Relaxed structures: Pnma SrCaGe(001) on P42/mnm SnO2(100)

2 cells of SrCaGe(001) on 5 of SnO2(100), with [010] along [010]; the film is strained by −0.9% and −3.5% in the plane and +1.8% along its normal. The learned potential PET-MAD placed the film on the substrate, for up to three pairs of terminations. DFT then relaxed up to 6 Å on each side of the interface, with the rest of the substrate held and the rest of the film rigid, and the same atoms of each slab alone.

The strained slab of Pnma SrCaGe(001) alone (20 Ca, 20 Ge and 20 Sr atoms), relaxed in r2SCAN+rVV10:
60
Lattice="0 4.7519 0 -16.0241 0 0 0 0 35.84" pbc="T T F"
Sr -8.782 2.531 6.973
Sr -0.772 2.531 6.976
Ge -15.056 0.156 7.824
Ge -7.043 0.156 7.825
Ca -12.085 0.155 7.881
Ca -4.072 0.155 7.882
Ca -14.233 2.532 9.356
Ca -6.22 2.532 9.357
Ge -11.176 2.531 9.549
Ge -3.163 2.53 9.549
Sr -8.97 0.153 10.285
Sr -0.957 0.153 10.286
Sr -12.95 0.156 11.617
Sr -4.938 0.156 11.617
Ge -15.21 2.539 12.258
Ge -7.198 2.539 12.258
Ca -10.271 2.524 12.616
Ca -2.259 2.524 12.616
Ca -15.906 0.166 13.952
Ca -7.894 0.166 13.952
Ge -10.968 0.151 14.31
Ge -2.956 0.151 14.31
Sr -13.255 2.541 14.94
Sr -5.243 2.541 14.94
Sr -9.247 2.546 16.268
Sr -1.235 2.546 16.268
Ge -14.972 0.154 16.897
Ge -6.959 0.154 16.897
Ca -11.898 0.166 17.256
Ca -3.886 0.166 17.256
Ca -14.279 2.525 18.595
Ca -6.267 2.525 18.595
Ge -11.204 2.54 18.951
Ge -3.192 2.54 18.951
Sr -8.918 0.15 19.584
Sr -0.906 0.15 19.584
Sr -12.924 0.149 20.909
Sr -4.912 0.149 20.909
Ge -15.21 2.539 21.541
Ge -7.198 2.539 21.541
Ca -10.271 2.524 21.898
Ca -2.259 2.524 21.898
Ca -15.906 0.166 23.234
Ca -7.894 0.166 23.234
Ge -10.968 0.151 23.593
Ge -2.956 0.151 23.593
Sr -13.223 2.535 24.258
Sr -5.211 2.535 24.258
Sr -9.184 2.539 25.564
Sr -1.172 2.539 25.564
Ge -15.006 0.161 26.295
Ge -6.994 0.161 26.295
Ca -11.94 0.161 26.495
Ca -3.928 0.161 26.495
Ca -14.076 2.539 27.993
Ge -11.123 2.538 28.019
Ca -6.064 2.539 27.993
Ge -3.111 2.538 28.019
Sr -9.383 0.159 28.888
Sr -1.371 0.159 28.888
